Relaxed surfaces of Co2ZnSi (Fm-3m)

Miller indices refer to the conventional cell with roughly a = 5.5 Å. A slab's termination, or an adsorbate's site, needn't be the most stable one. Unless it was free, the lattice is the bulk crystal's, which may come from another functional.

A (110) slab (8 Co, 4 Si and 4 Zn atoms), relaxed in RPBE:
16
Lattice="4.0281 0 0 0 5.6285 0 0 0 20.0621" pbc="T T F"
Zn 2.014 0 6.596
Si 2.014 2.814 7.049
Co 0 1.436 7.11
Co 0 4.192 7.11
Si 0 0 8.997
Co 2.014 1.386 9.014
Co 2.014 4.242 9.014
Zn 0 2.814 9.072
Zn 2.014 0 10.99
Co 0 1.428 11.048
Co 0 4.201 11.048
Si 2.014 2.814 11.065
Si 0 0 13.013
Co 2.014 1.378 12.952
Co 2.014 4.25 12.952
Zn 0 2.814 13.466

A (110) slab with H added as an adsorbate (16 Co, 1 H, 8 Si and 8 Zn atoms), relaxed in RPBE with the first 16 atoms held:
33
Lattice="4.0281 5.6285 0 -4.0281 5.6285 0 0 0 20.0621" pbc="T T F"
Zn -2.014 5.628 5.346
Zn 2.014 5.628 5.346
Si -2.014 2.814 5.799
Si 2.014 2.814 5.799
Co 0 1.436 5.86
Co 0 4.192 5.86
Co 0 7.064 5.86
Co 0 9.821 5.86
Si 0 0 7.747
Si 0 5.628 7.747
Zn 0 2.814 7.822
Co -2.014 4.242 7.764
Co 2.014 4.242 7.764
Co -2.014 7.015 7.764
Co 2.014 7.015 7.764
Zn 0 8.443 7.822
Zn -2.015 5.608 9.746
Zn 2.013 5.649 9.746
Co 0.009 1.431 9.8
Si 2.013 2.814 9.82
Co 0.008 4.197 9.8
Co -0.011 7.059 9.8
Si 2.013 8.442 9.785
Co -0.01 9.826 9.8
Co -2.015 4.197 11.724
Co 2.013 4.294 11.705
Co -2.016 6.962 11.706
Co 2.013 7.059 11.723
Si -0.001 5.628 11.766
Si 4.027 5.628 11.766
Zn 0.065 2.814 12.189
Zn -0.068 8.442 12.188
H -2.01 2.814 12.729

A (110) slab with OH added as an adsorbate (16 Co, 1 H, 1 O, 8 Si and 8 Zn atoms), relaxed in RPBE with the first 16 atoms held:
34
Lattice="4.0281 5.6285 0 -4.0281 5.6285 0 0 0 20.0621" pbc="T T F"
Zn -2.014 5.628 5.346
Zn 2.014 5.628 5.346
Si -2.014 2.814 5.799
Si 2.014 2.814 5.799
Co 0 1.436 5.86
Co 0 4.192 5.86
Co 0 7.064 5.86
Co 0 9.821 5.86
Si 0 0 7.747
Si 0 5.628 7.747
Zn 0 2.814 7.822
Co -2.014 4.242 7.764
Co 2.014 4.242 7.764
Co -2.014 7.015 7.764
Co 2.014 7.015 7.764
Zn 0 8.443 7.822
Zn -2.025 5.588 9.736
Zn 2.004 5.668 9.735
Co -0.002 1.444 9.821
Si -2.012 2.814 9.766
Si 1.992 2.814 9.833
Co -0.002 4.184 9.821
Co -0.024 7.053 9.798
Co -0.024 9.832 9.798
Co -2.121 4.151 11.737
Co 1.993 4.367 11.69
Si -0.021 5.611 11.749
Co -2.034 6.891 11.692
Co 1.909 7.105 11.737
Si 4.007 5.647 11.75
Zn -0.205 8.443 12.087
Zn 0.519 2.815 12.757
O -1.447 2.814 13.164
H -1.857 2.816 14.043

A (110) slab with OH added as an adsorbate (16 Co, 1 H, 1 O, 8 Si and 8 Zn atoms, net moment 0.5 μB), relaxed in RPBE with the first 16 atoms held:
34
Lattice="4.0281 5.6285 0 -4.0281 5.6285 0 0 0 20.0621" pbc="T T F"
Zn -2.014 5.628 5.346
Zn 2.014 5.628 5.346
Si -2.014 2.814 5.799
Si 2.014 2.814 5.799
Co 0 1.436 5.86
Co 0 4.192 5.86
Co 0 7.064 5.86
Co 0 9.821 5.86
Si 0 0 7.747
Si 0 5.628 7.747
Zn 0 2.814 7.822
Co -2.014 4.242 7.764
Co 2.014 4.242 7.764
Co -2.014 7.015 7.764
Co 2.014 7.015 7.764
Zn 0 8.443 7.822
Zn -2.013 5.623 9.714
Co -0.012 1.427 9.781
Si 2.013 2.819 9.81
Co 0.016 4.197 9.807
Zn 2.01 5.604 9.76
Co -0.003 7.074 9.823
Si 2.009 8.443 9.808
Co -0.014 9.811 9.832
Co -2.053 7.003 11.65
Si 0.015 0.034 11.709
Co -2.03 4.275 11.675
Co 1.98 6.989 11.69
Co 1.949 4.198 11.8
Si -0.034 5.633 11.755
Zn -0.097 2.794 12.157
Zn 0.141 8.416 12.446
O -1.393 9.144 13.551
H 2.938 4.283 14.069

A (110) slab with OH added as an adsorbate (16 Co, 1 H, 1 O, 8 Si and 8 Zn atoms), relaxed in RPBE with the first 16 atoms held:
34
Lattice="4.0281 5.6285 0 -4.0281 5.6285 0 0 0 20.0621" pbc="T T F"
Zn -2.014 5.628 5.346
Zn 2.014 5.628 5.346
Si -2.014 2.814 5.799
Si 2.014 2.814 5.799
Co 0 1.436 5.86
Co 0 4.192 5.86
Co 0 7.064 5.86
Co 0 9.821 5.86
Si 0 0 7.747
Si 0 5.628 7.747
Zn 0 2.814 7.822
Co -2.014 4.242 7.764
Co 2.014 4.242 7.764
Co -2.014 7.015 7.764
Co 2.014 7.015 7.764
Zn 0 8.443 7.822
Zn -2.006 5.628 9.75
Zn 2.004 5.628 9.719
Co 0.022 1.407 9.85
Si -2.004 2.82 9.791
Co 0 4.18 9.787
Co 0 7.076 9.787
Si -2.004 8.437 9.791
Co 0.022 9.85 9.85
Co 2.005 4.21 11.677
Co -1.838 4.25 11.716
Si 0.13 5.628 11.689
Co -1.838 7.007 11.716
Co 2.005 7.046 11.677
Si 3.795 5.628 11.766
Zn 0.056 2.762 12.156
Zn 0.056 8.494 12.156
O -2.913 5.631 12.989
H -3.106 5.631 13.943
